Relaxed crystal structures

U3Si (Fm-3m), relaxed in PBE:
{"group": "Fm-3m", "cell": {"a": 6.706}, "sites": [["U", "4a", 0, 0, 0], ["U", "8c", 0.25, 0.25, 0.25], ["Si", "4b", 0.5, 0.5, 0.5]]}

U3Si (Pmmn), relaxed in PBE:
{"group": "Pmmn", "origin": 1, "cell": {"a": 6.011, "b": 4.872, "c": 5.212}, "sites": [["U", "2b", 0, 0.5, 0.3597], ["U", "4f", 0.24, 0, 0.1851], ["Si", "2a", 0, 0, 0.6827]]}

U3Si (Cmcm), relaxed in PBE:
{"group": "Cmcm", "cell": {"a": 2.909, "b": 11.264, "c": 9.57}, "sites": [["U", "4c", 0, 0.473, 0.25], ["U", "8f", 0, 0.1333, 0.0252], ["Si", "4c", 0, 0.7472, 0.25]]}
